Relaxed structures from a DFT study of interstitial H in amorphous In-Ga-Zn oxide (In:Ga:Zn = 5:1:6)

They can include metastable forms and reference structures, such as a clean host or a free molecule. Learned potentials proposed many of the starting structures, and made any amorphous part.

A periodic cell (Ga6HIn30O90Zn36, charge -1), relaxed in r2SCAN:
163
Lattice="12.7285 0 0 0 12.7285 0 0 0 12.7285" pbc="T T T"
O 8.187 2.976 0.032
O 12.063 11.994 0.07
O 5.27 7.145 0.241
In 4.812 5.005 0.34
O 8.131 5.878 0.348
Ga 12.367 7.487 0.252
O 11.633 9.265 0.312
Zn 11.194 4.571 0.368
In 7.071 10.458 0.441
O 11.701 2.56 0.479
O 0.168 5.446 0.46
Zn 3.92 1.221 0.944
Zn 9.279 7.317 0.915
O 2.025 1.18 1.241
O 2.825 5.673 1.224
O 3.446 9.013 1.22
O 9.062 10.633 1.329
Zn 1.071 12.133 1.3
O 9.747 0.913 1.492
O 5.744 1.331 1.713
In 10.785 11.805 1.682
In 8.165 4.327 1.789
Zn 5.248 8.355 1.8
In 7.762 0.675 2.042
O 0.473 7.821 1.96
O 10.231 4.261 2.103
O 5.955 4.531 2.091
O 6.533 9.719 2.318
In 1.019 5.645 2.353
Zn 1.908 9.046 2.403
In 11.189 2.266 2.545
O 12.401 0.41 2.623
O 9.926 7.887 2.649
Zn 8.763 9.511 2.906
O 1.45 10.896 2.879
O 7.808 2.628 3.045
O 0.261 3.434 2.982
Zn 11.758 8.726 3.005
In 1.646 1.873 3.22
In 5.633 2.71 3.371
O 5.175 7.206 3.369
O 3.534 2.784 3.541
Ga 6.193 5.727 3.532
O 8.024 5.689 3.535
O 11.005 10.602 3.453
O 7.853 12.15 3.646
O 12.119 6.191 3.751
O 4.615 12.085 3.862
In 10.031 6.192 4.041
Zn 12.693 11.854 4.066
In 6.349 10.769 4.235
O 1.862 5.58 4.267
O 2.361 8.518 4.289
O 10.335 1.543 4.413
In 2.956 11.011 4.389
Zn 9.057 3.049 4.497
O 1.695 0.267 4.619
Zn 9.261 0.034 4.73
Ga 4.058 7.883 4.671
O 5.399 4.58 4.781
O 8.278 9.586 4.791
In 12.641 4.423 4.91
Zn 0.835 7.255 4.906
In 3.207 4.249 5.019
O 12.434 8.884 5.015
O 4.724 9.573 4.981
O 6.093 1.683 5.126
O 10.562 4.327 5.111
O 1.381 2.947 5.443
Zn 4.842 0.331 5.526
In 10.487 9.908 5.542
O 10.013 7.577 5.751
O 12.186 11.528 5.942
O 4.052 6.69 6.049
Ga 1.657 1.258 6.173
O 8.261 3.484 6.19
Zn 8.169 8.201 6.191
O 6.001 11.558 6.3
O 9.546 11.775 6.38
O 0.223 5.975 6.468
Ga 6.988 2.27 6.589
In 0.713 9.986 6.589
O 2.656 10.997 6.553
O 3.456 1.085 6.765
In 5.601 5.297 6.765
Zn 10.074 3.632 6.917
Zn 4.677 10.249 6.924
O 7.342 6.606 6.982
O 3.234 4.321 7.121
In 11.237 0.192 7.307
In 11.386 7.113 7.313
O 0.486 0.986 7.541
Zn 3.115 7.603 7.492
O 11.349 9.294 7.53
In 7.698 11.532 7.528
O 5.819 3.297 7.566
O 7.634 0.913 7.671
Zn 1.483 5.096 7.666
O 1.436 8.526 7.746
O 7.82 9.425 7.73
Zn 3.978 2.616 7.816
O 10.437 2.031 7.96
O 10.274 5.307 7.96
O 4.618 8.704 8.004
Zn 3.17 12.273 8.093
Zn 6.299 7.755 8.295
Zn 8.352 5.614 8.386
O 0.388 3.908 8.78
O 5.58 5.902 8.754
O 2.28 6.422 8.901
O 4.572 11.322 9.043
O 10.968 11.867 9.117
In 8.717 1.802 9.207
Ga 11.231 10.052 9.224
O 8.107 3.804 9.342
In 0.925 2.03 9.374
O 2.645 0.813 9.46
O 11.912 6.936 9.451
O 4.16 3.274 9.633
Zn 6.148 3.537 9.624
In 11.506 4.838 9.613
In 3.849 5.323 9.604
Zn 8.038 9.514 9.714
In 1.234 8.12 9.827
O 7.578 11.506 9.773
Zn 4.69 9.459 9.866
O 6.435 8.495 10.121
O 0.103 9.898 10.117
O 8.56 6.47 10.199
O 9.9 9.215 10.227
O 6.615 1.558 10.378
In 5.646 12.308 10.537
Zn 10.278 7.331 10.604
O 0.345 0.781 10.904
O 9.726 1.063 10.871
O 3.18 8.843 10.871
Zn 11.392 12.605 10.928
Zn 3.485 2.304 11.126
Zn 2.205 12.556 11.072
O 10.501 4.122 11.237
In 8.435 4.61 11.319
O 6.252 4.87 11.346
Zn 8.635 12.22 11.274
O 1.685 3.06 11.405
O 3.353 5.597 11.52
In 6.893 7.096 11.599
H 9.919 11.296 11.665
O 4.107 0.491 11.784
O 1.064 7.636 11.849
O 5.418 10.61 11.886
Zn 0.176 10.326 12.016
Zn 1.763 4.746 12.317
Zn 9.884 9.684 12.321
In 6.361 1.98 12.406
O 10.737 6.775 12.427
Zn 3.586 10.271 12.382
O 1.924 11.22 12.403
Zn 9.972 2.042 12.507
In 3.066 7.443 12.53
O 8.127 8.667 12.52
Zn 0.615 1.89 12.564
O 4.514 2.963 12.721
O 7.323 12.612 12.712

A periodic cell (Ga6HIn30O90Zn36, charge -1), relaxed in HSE06:
163
Lattice="12.7285 0 0 0 12.7285 0 0 0 12.7285" pbc="T T T"
O 8.175 2.982 0.025
O 12.036 11.981 0.05
O 7.318 12.611 0.009
O 5.281 7.139 0.238
Ga 12.375 7.487 0.233
In 4.83 5.01 0.332
O 8.138 5.868 0.35
O 11.642 9.254 0.287
Zn 11.203 4.546 0.379
In 7.074 10.459 0.45
O 11.683 2.534 0.473
O 0.168 5.433 0.487
Zn 3.916 1.236 0.933
Zn 9.288 7.309 0.914
O 2.835 5.69 1.217
O 3.438 8.994 1.211
O 2.018 1.183 1.268
O 9.063 10.623 1.329
Zn 1.06 12.135 1.312
O 9.726 0.894 1.489
O 5.745 1.346 1.715
In 10.771 11.795 1.666
In 8.168 4.323 1.785
Zn 5.244 8.349 1.801
O 0.477 7.832 1.941
In 7.752 0.679 2.057
O 10.218 4.212 2.097
O 5.958 4.542 2.093
In 1.037 5.699 2.343
O 6.493 9.752 2.306
Zn 1.927 9.038 2.43
In 11.187 2.227 2.531
O 12.355 0.337 2.597
O 9.925 7.866 2.66
Zn 8.826 9.535 2.934
O 1.476 10.891 2.914
O 7.796 2.632 3.036
O 0.237 3.379 2.991
Zn 11.756 8.691 3.02
In 1.676 1.904 3.227
In 5.641 2.721 3.369
O 5.216 7.224 3.391
O 3.551 2.796 3.55
Ga 6.209 5.728 3.535
O 8.04 5.669 3.54
O 10.964 10.572 3.458
O 12.119 6.196 3.738
O 7.838 12.159 3.653
O 4.634 12.12 3.874
In 10.034 6.193 4.059
Zn 12.681 11.836 4.065
O 1.842 5.525 4.247
In 6.341 10.771 4.217
O 2.346 8.425 4.278
O 10.318 1.541 4.381
In 2.964 11.095 4.389
Zn 9.068 3.063 4.475
O 1.677 0.302 4.606
Zn 9.263 0.023 4.734
Ga 4.059 7.888 4.663
O 5.397 4.601 4.787
O 8.277 9.59 4.796
In 12.649 4.418 4.873
Zn 0.831 7.234 4.916
O 4.674 9.605 4.939
In 3.214 4.252 5.016
O 12.431 8.884 5.022
O 6.093 1.724 5.138
O 10.584 4.335 5.107
Zn 4.883 0.346 5.546
O 1.387 2.963 5.451
In 10.498 9.904 5.558
O 10.013 7.568 5.762
O 12.197 11.513 5.949
O 4.064 6.712 6.051
Ga 1.656 1.277 6.171
O 8.292 3.469 6.184
Zn 8.172 8.207 6.207
O 6.008 11.545 6.295
O 9.557 11.771 6.389
O 0.217 5.972 6.461
O 2.642 11.012 6.527
Ga 7.001 2.292 6.595
In 0.722 9.968 6.576
O 3.454 1.093 6.764
In 5.589 5.318 6.767
Zn 10.099 3.617 6.906
Zn 4.654 10.249 6.893
O 7.337 6.606 7
O 3.235 4.33 7.101
In 11.254 0.168 7.319
In 11.379 7.093 7.311
O 0.485 0.998 7.533
Zn 3.134 7.609 7.509
O 11.355 9.274 7.529
In 7.696 11.538 7.523
O 5.838 3.325 7.565
O 7.627 0.919 7.674
Zn 1.472 5.086 7.666
O 7.827 9.444 7.731
Zn 3.995 2.639 7.798
O 1.466 8.558 7.766
O 10.436 1.998 7.943
O 10.281 5.287 7.963
O 4.631 8.727 7.999
Zn 3.168 12.293 8.097
Zn 6.294 7.755 8.313
Zn 8.359 5.598 8.39
O 5.543 5.917 8.745
O 0.385 3.9 8.804
O 2.279 6.417 8.896
O 4.548 11.339 9.065
O 11.001 11.846 9.114
In 8.729 1.802 9.19
Ga 11.238 10.029 9.223
In 0.919 2.025 9.373
O 8.112 3.784 9.359
O 11.898 6.922 9.434
O 2.628 0.83 9.46
O 4.16 3.289 9.621
Zn 6.149 3.535 9.637
In 11.506 4.84 9.615
In 3.84 5.325 9.61
Zn 8.031 9.529 9.711
In 1.241 8.113 9.828
O 7.556 11.516 9.76
Zn 4.688 9.467 9.864
O 6.437 8.493 10.133
O 0.102 9.867 10.121
O 8.556 6.459 10.203
O 9.898 9.211 10.217
O 6.591 1.543 10.402
In 5.627 12.311 10.545
Zn 10.272 7.329 10.603
O 0.34 0.796 10.904
O 9.712 1.063 10.857
O 3.18 8.841 10.879
Zn 11.385 12.614 10.921
Zn 3.492 2.323 11.12
Zn 2.2 12.575 11.087
O 10.502 4.144 11.233
In 8.438 4.612 11.323
O 6.265 4.885 11.342
Zn 8.599 12.238 11.267
O 1.693 3.068 11.421
O 3.373 5.596 11.523
In 6.903 7.098 11.605
H 9.881 11.29 11.655
O 4.087 0.501 11.785
O 1.076 7.565 11.825
O 5.421 10.633 11.899
Zn 0.174 10.338 12.008
Zn 1.77 4.762 12.322
Zn 9.886 9.676 12.313
In 6.366 1.973 12.418
O 10.745 6.782 12.424
Zn 3.584 10.267 12.391
O 1.92 11.228 12.417
Zn 9.944 2.026 12.515
In 3.077 7.439 12.521
O 8.122 8.667 12.528
Zn 0.611 1.906 12.562
O 4.537 2.974 12.713

A periodic cell (Ga6HIn30O90Zn36, charge -1), relaxed in r2SCAN:
163
Lattice="12.7285 0 0 0 12.7285 0 0 0 12.7285" pbc="T T T"
O 7.318 12.591 0.019
O 8.233 2.98 0.052
O 5.158 7.14 0.237
Zn 3.713 10.706 0.167
O 0.095 5.469 0.331
Ga 12.528 7.324 0.267
O 11.726 2.39 0.444
Zn 11.267 4.324 0.439
In 4.699 4.957 0.388
O 8.327 5.872 0.381
In 7.047 10.419 0.414
Zn 4.024 0.928 0.94
Zn 9.234 7.425 0.969
O 12.237 10.147 1.14
O 2.046 1.104 1.227
O 3.301 8.975 1.183
O 2.698 4.805 1.322
O 9.019 10.423 1.319
O 9.73 0.815 1.51
In 10.753 11.653 1.474
Zn 1.173 11.908 1.489
O 5.8 1.426 1.771
In 8.235 4.326 1.828
Zn 5.125 8.391 1.784
O 4.009 11.813 1.824
O 0.615 7.697 1.917
H 4.883 11.418 2.033
In 7.743 0.666 2.095
O 10.298 4.082 2.104
O 5.999 4.589 2.093
O 6.098 10.011 2.21
O 12.328 0.139 2.323
In 1.022 5.527 2.327
In 11.246 2.084 2.534
O 10.106 7.905 2.624
Zn 1.933 9.067 2.581
Zn 11.88 8.894 2.762
In 1.912 2.13 3.025
O 0.259 3.351 2.999
Zn 9.05 9.55 3.045
O 7.88 2.633 3.097
O 1.556 10.919 3.205
O 5.13 7.234 3.344
In 5.715 2.81 3.431
Ga 6.244 5.81 3.527
O 8.079 5.803 3.459
O 10.574 10.838 3.638
O 12.119 6.057 3.681
O 7.778 12.113 3.662
O 3.643 2.889 3.769
In 10.068 6.226 4.053
In 3.262 11.725 4.122
Zn 12.684 12.085 4.078
O 1.874 5.599 4.213
In 6.503 10.567 4.279
O 10.476 1.37 4.409
O 1.486 0.682 4.513
Zn 9.178 2.871 4.543
O 2.269 8.441 4.464
Zn 9.501 12.415 4.468
Ga 4.05 7.954 4.685
O 12.389 8.886 4.738
O 8.127 9.333 4.709
O 5.53 4.663 4.821
O 4.662 9.687 4.789
In 12.598 4.369 4.91
Zn 0.733 7.163 4.858
O 6.072 1.68 5.147
O 10.537 4.289 5.118
In 3.297 4.485 5.101
Zn 4.857 0.319 5.553
In 10.678 9.886 5.629
O 10.037 7.54 5.747
O 1.413 3.294 5.814
O 12.317 11.45 5.876
O 4.069 6.684 6.005
In 1.14 9.915 5.983
Ga 1.645 1.487 6.172
O 8.303 3.387 6.179
O 6.056 11.533 6.206
Zn 8.226 8.161 6.265
O 9.579 11.7 6.327
O 0.177 5.949 6.439
O 2.757 11.139 6.49
Ga 6.992 2.239 6.602
O 3.415 1.193 6.797
Zn 4.601 10.308 6.774
In 5.621 5.298 6.862
Zn 10.074 3.637 6.955
In 11.243 0.201 7.146
O 7.354 6.587 7.09
O 3.403 4.431 7.21
In 11.395 7.083 7.33
O 0.451 1.034 7.494
Zn 1.462 4.93 7.549
Zn 3.064 7.605 7.455
O 1.346 8.551 7.504
In 7.742 11.521 7.491
O 5.89 3.298 7.634
O 11.189 9.171 7.572
O 7.572 0.867 7.704
O 7.776 9.428 7.724
O 4.593 8.743 7.846
O 10.407 2 7.945
Zn 4.025 2.662 7.854
O 10.302 5.295 8.015
Zn 3.123 12.302 8.058
Zn 6.217 7.771 8.289
Zn 8.387 5.626 8.459
O 0.418 3.848 8.824
O 2.132 6.402 8.797
O 5.494 5.925 8.862
O 10.899 11.861 8.92
O 4.634 11.406 8.965
In 8.659 1.81 9.188
Ga 11.171 10.072 9.17
In 0.84 1.925 9.419
O 8.115 3.835 9.411
O 2.56 0.74 9.487
O 11.92 6.956 9.498
In 11.59 4.849 9.633
In 3.687 5.357 9.611
In 1.135 8.184 9.618
O 4.131 3.325 9.691
Zn 6.121 3.639 9.7
Zn 7.949 9.52 9.712
Zn 4.651 9.573 9.745
O 7.631 11.514 9.847
O 6.344 8.502 10.108
O 9.816 9.302 10.214
O 12.718 9.904 10.16
O 8.579 6.506 10.251
O 6.595 1.591 10.402
O 3.074 8.761 10.419
Zn 10.271 7.407 10.545
In 5.685 12.306 10.524
Zn 11.308 12.598 10.654
O 9.704 1.127 10.827
O 0.27 0.616 10.996
Zn 3.494 2.211 11.114
Zn 2.18 12.44 11.056
O 10.581 4.388 11.329
Zn 8.694 12.235 11.348
O 1.641 2.926 11.351
In 8.48 4.626 11.367
O 6.272 4.912 11.45
O 3.207 5.721 11.587
In 6.822 7.074 11.577
O 4.08 0.396 11.74
O 1.027 8.015 11.853
O 5.348 10.571 11.862
O 10.424 11.497 12.021
Zn 0.35 9.984 12.075
In 3.158 7.75 12.198
Zn 9.884 9.609 12.245
Zn 1.793 4.544 12.334
In 6.393 2.011 12.433
O 10.826 7.766 12.448
O 8.004 8.607 12.506
O 1.847 11.22 12.474
Zn 0.691 1.74 12.603
Zn 9.925 1.91 12.557
O 4.525 2.903 12.679

A periodic cell (Ga6HIn30O90Zn36, charge -1), relaxed in HSE06:
163
Lattice="12.7285 0 0 0 12.7285 0 0 0 12.7285" pbc="T T T"
O 8.216 2.985 0.044
O 7.322 12.588 0.04
O 5.17 7.144 0.223
Zn 3.718 10.692 0.17
Ga 12.532 7.316 0.273
O 11.715 2.371 0.436
Zn 11.272 4.307 0.433
In 4.723 4.977 0.378
O 0.094 5.464 0.354
O 8.343 5.859 0.39
In 7.055 10.425 0.426
Zn 4.025 0.905 0.951
Zn 9.238 7.423 0.967
O 12.216 10.139 1.133
O 3.3 8.956 1.169
O 2.046 1.111 1.251
O 2.725 4.915 1.309
O 9.022 10.41 1.329
O 9.717 0.798 1.508
In 10.741 11.642 1.471
Zn 1.174 11.911 1.493
O 5.797 1.429 1.768
In 8.238 4.32 1.826
Zn 5.125 8.384 1.78
O 4.019 11.792 1.821
O 0.604 7.699 1.924
H 4.882 11.379 2.027
In 7.738 0.671 2.106
O 10.286 4.035 2.089
O 6.005 4.595 2.092
O 6.082 10.024 2.198
O 12.31 0.115 2.319
In 1.032 5.538 2.329
In 11.245 2.067 2.516
O 10.099 7.893 2.635
Zn 1.94 9.057 2.582
Zn 11.866 8.888 2.767
O 0.262 3.342 2.989
In 1.896 2.112 3.053
O 7.859 2.635 3.085
Zn 9.049 9.538 3.065
O 1.568 10.918 3.202
O 5.159 7.241 3.35
In 5.704 2.817 3.418
Ga 6.256 5.806 3.525
O 8.092 5.782 3.466
O 3.631 2.905 3.74
O 12.114 6.054 3.676
O 10.568 10.813 3.667
O 7.771 12.116 3.663
In 10.069 6.234 4.07
In 3.274 11.708 4.108
Zn 12.698 12.075 4.082
O 1.862 5.581 4.215
In 6.491 10.574 4.267
O 10.459 1.373 4.369
O 1.456 0.693 4.53
Zn 9.18 2.881 4.518
O 2.282 8.427 4.458
Zn 9.503 12.406 4.473
Ga 4.063 7.954 4.678
O 8.059 9.301 4.681
O 5.515 4.673 4.813
O 12.412 8.897 4.753
O 4.657 9.692 4.775
In 12.596 4.372 4.89
Zn 0.734 7.16 4.859
O 6.045 1.707 5.146
O 10.546 4.297 5.116
In 3.291 4.475 5.086
Zn 4.844 0.33 5.542
In 10.724 9.902 5.653
O 1.39 3.293 5.806
O 10.036 7.549 5.75
O 12.334 11.448 5.894
O 4.082 6.698 6.003
In 1.156 9.91 6.003
Ga 1.628 1.493 6.185
O 8.311 3.366 6.163
O 6.057 11.539 6.198
Zn 8.217 8.176 6.259
O 9.594 11.7 6.34
O 0.161 5.951 6.438
O 2.754 11.134 6.502
Ga 6.988 2.245 6.592
O 3.398 1.203 6.801
In 5.611 5.307 6.847
Zn 4.597 10.312 6.756
Zn 10.072 3.623 6.944
O 7.347 6.59 7.095
In 11.254 0.187 7.179
O 3.393 4.433 7.176
In 11.38 7.069 7.328
O 0.439 1.051 7.511
Zn 1.446 4.923 7.547
Zn 3.08 7.606 7.461
O 1.367 8.56 7.518
In 7.738 11.535 7.474
O 5.899 3.318 7.621
O 11.196 9.153 7.58
O 7.564 0.875 7.702
O 7.792 9.458 7.714
Zn 4.035 2.681 7.836
O 4.603 8.758 7.843
O 10.388 1.977 7.935
O 10.297 5.284 8.013
Zn 3.127 12.315 8.065
Zn 6.21 7.767 8.294
Zn 8.383 5.622 8.466
O 5.468 5.928 8.835
O 2.136 6.393 8.791
O 0.41 3.844 8.85
O 10.941 11.84 8.934
O 4.616 11.417 8.997
In 8.654 1.81 9.182
Ga 11.184 10.051 9.179
In 0.85 1.931 9.434
O 8.114 3.823 9.425
O 2.555 0.757 9.493
O 11.914 6.94 9.487
In 11.576 4.846 9.625
In 3.687 5.359 9.604
In 1.144 8.168 9.618
O 4.133 3.34 9.677
Zn 6.121 3.643 9.698
Zn 7.951 9.54 9.696
Zn 4.643 9.57 9.737
O 7.622 11.526 9.841
O 6.354 8.504 10.104
O 9.819 9.299 10.215
O 12.722 9.864 10.168
O 8.583 6.501 10.256
O 6.584 1.578 10.421
O 3.076 8.741 10.426
In 5.681 12.304 10.535
Zn 10.275 7.407 10.552
Zn 11.304 12.603 10.668
O 9.693 1.131 10.817
O 0.27 0.631 10.995
Zn 3.51 2.239 11.123
Zn 2.189 12.459 11.067
O 10.576 4.403 11.32
Zn 8.68 12.247 11.347
O 1.655 2.938 11.375
In 8.477 4.632 11.372
O 6.286 4.951 11.437
O 3.228 5.724 11.566
In 6.833 7.09 11.572
O 4.082 0.416 11.746
O 1.035 7.989 11.858
O 5.365 10.589 11.873
O 10.409 11.502 12.026
Zn 0.379 9.966 12.083
In 3.163 7.731 12.196
Zn 9.89 9.609 12.247
Zn 1.814 4.569 12.343
In 6.392 2.004 12.441
O 10.835 7.763 12.455
O 8 8.612 12.514
O 1.852 11.223 12.476
Zn 0.693 1.752 12.606
Zn 9.901 1.901 12.563
O 4.556 2.937 12.67

A periodic cell (Ga6In30O90Zn36), relaxed in r2SCAN:
162
Lattice="12.7285 0 0 0 12.7285 0 0 0 12.7285" pbc="T T T"
O 8.187 2.983 0.034
Ga 12.518 7.302 0.247
O 0.079 5.444 0.324
O 5.175 7.15 0.254
O 11.666 2.414 0.417
Zn 11.215 4.349 0.429
In 4.681 4.985 0.424
O 8.261 5.866 0.359
In 7.09 10.397 0.423
Zn 3.816 10.825 0.552
Zn 9.221 7.397 0.948
O 11.928 9.918 0.983
Zn 3.967 0.971 1.075
O 1.988 1.29 1.213
O 3.348 8.984 1.29
O 9.021 10.491 1.34
O 2.692 4.846 1.362
In 10.783 11.677 1.415
O 9.725 0.82 1.478
Zn 1.414 12.085 1.583
O 5.802 1.387 1.756
In 8.202 4.322 1.816
Zn 5.187 8.339 1.811
O 0.561 7.643 1.928
In 7.748 0.63 2.057
O 10.262 4.117 2.112
O 5.985 4.591 2.112
O 6.304 9.818 2.243
O 3.651 11.994 2.168
O 12.358 0.125 2.304
In 0.974 5.477 2.337
In 11.223 2.083 2.501
O 10.045 7.867 2.637
Zn 1.866 8.958 2.551
Zn 11.822 8.828 2.755
O 0.209 3.348 2.961
Zn 9.037 9.541 3.007
In 1.841 2.095 3.138
O 7.87 2.608 3.087
O 1.304 10.745 3.14
In 5.727 2.769 3.405
O 5.156 7.247 3.418
O 8.059 5.763 3.49
Ga 6.23 5.784 3.566
O 10.604 10.854 3.65
O 3.673 2.823 3.663
O 12.103 6.035 3.717
O 7.745 12.154 3.69
Zn 12.505 11.84 3.975
In 10.051 6.173 4.054
In 3.066 11.392 4.088
O 1.841 5.554 4.245
In 6.537 10.546 4.206
O 10.468 1.358 4.381
O 1.785 0.422 4.475
Zn 9.184 2.861 4.521
O 2.235 8.448 4.484
Zn 9.484 12.415 4.474
O 4.565 9.814 4.635
Ga 4.007 7.974 4.671
O 5.484 4.63 4.832
O 12.331 8.846 4.769
O 8.203 9.393 4.76
In 12.616 4.326 4.93
Zn 0.703 7.138 4.864
In 3.275 4.366 5.014
O 10.557 4.25 5.137
O 6.014 1.644 5.154
O 1.44 2.997 5.448
In 10.584 9.831 5.637
O 10.004 7.498 5.765
O 12.308 11.442 5.874
O 4.079 6.76 6.026
Zn 5.011 0.366 6.053
Ga 1.682 1.289 6.12
O 8.293 3.404 6.148
In 1.036 9.885 6.057
O 6.013 11.481 6.167
Zn 8.196 8.13 6.263
O 2.805 11.17 6.321
O 9.557 11.688 6.336
O 0.178 5.923 6.465
Ga 6.966 2.303 6.574
Zn 4.577 10.254 6.733
In 5.545 5.338 6.845
O 3.443 1.138 6.873
Zn 10.072 3.601 6.954
In 11.248 0.172 7.145
O 3.272 4.392 7.102
O 7.325 6.575 7.078
In 11.351 7.037 7.342
O 0.495 0.981 7.476
Zn 3.118 7.605 7.52
In 7.74 11.505 7.515
O 5.825 3.325 7.607
Zn 1.47 5.031 7.64
O 1.454 8.626 7.584
O 11.256 9.153 7.563
O 7.455 0.861 7.662
O 7.783 9.419 7.74
O 4.641 8.775 7.846
O 10.35 1.94 7.907
Zn 3.95 2.724 7.873
O 10.278 5.254 8.025
Zn 3.144 12.266 8.14
Zn 6.266 7.796 8.319
Zn 8.355 5.586 8.431
O 0.371 3.807 8.742
O 5.424 6.002 8.81
O 2.178 6.412 8.857
O 10.92 11.835 8.913
O 4.651 11.407 9.003
In 8.598 1.769 9.16
Ga 11.207 10.048 9.182
In 0.873 1.919 9.415
O 8.061 3.8 9.38
O 2.568 0.703 9.548
O 11.928 6.92 9.491
In 11.579 4.809 9.64
O 4.075 3.359 9.701
Zn 6.082 3.565 9.696
In 1.14 8.173 9.67
In 3.746 5.421 9.76
Zn 7.994 9.522 9.757
Zn 4.656 9.568 9.752
O 7.603 11.514 9.837
O 6.352 8.544 10.14
O 8.541 6.492 10.214
O 9.86 9.286 10.231
O 0.019 9.905 10.187
O 6.535 1.581 10.397
O 3.108 8.713 10.408
Zn 10.244 7.37 10.527
In 5.661 12.275 10.636
Zn 11.312 12.619 10.633
O 9.678 1.127 10.785
O 0.272 0.636 11.002
Zn 3.478 2.237 11.169
Zn 2.188 12.443 11.161
O 1.626 2.979 11.316
O 10.526 4.374 11.314
In 8.421 4.616 11.336
Zn 8.701 12.215 11.331
O 6.206 4.945 11.393
In 6.837 7.092 11.596
O 3.18 5.787 11.674
O 4.072 0.427 11.847
O 1.052 8.039 11.899
O 5.3 10.592 12.027
O 10.42 11.52 11.986
Zn 0.399 10.01 12.124
In 3.189 7.84 12.25
Zn 10.07 9.581 12.317
In 6.348 1.997 12.438
Zn 1.792 4.555 12.375
O 10.803 7.624 12.418
Zn 9.884 1.925 12.512
O 8.066 8.62 12.481
Zn 0.647 1.817 12.583
O 1.884 11.216 12.581
O 4.518 2.946 12.702
O 7.306 12.586 12.703
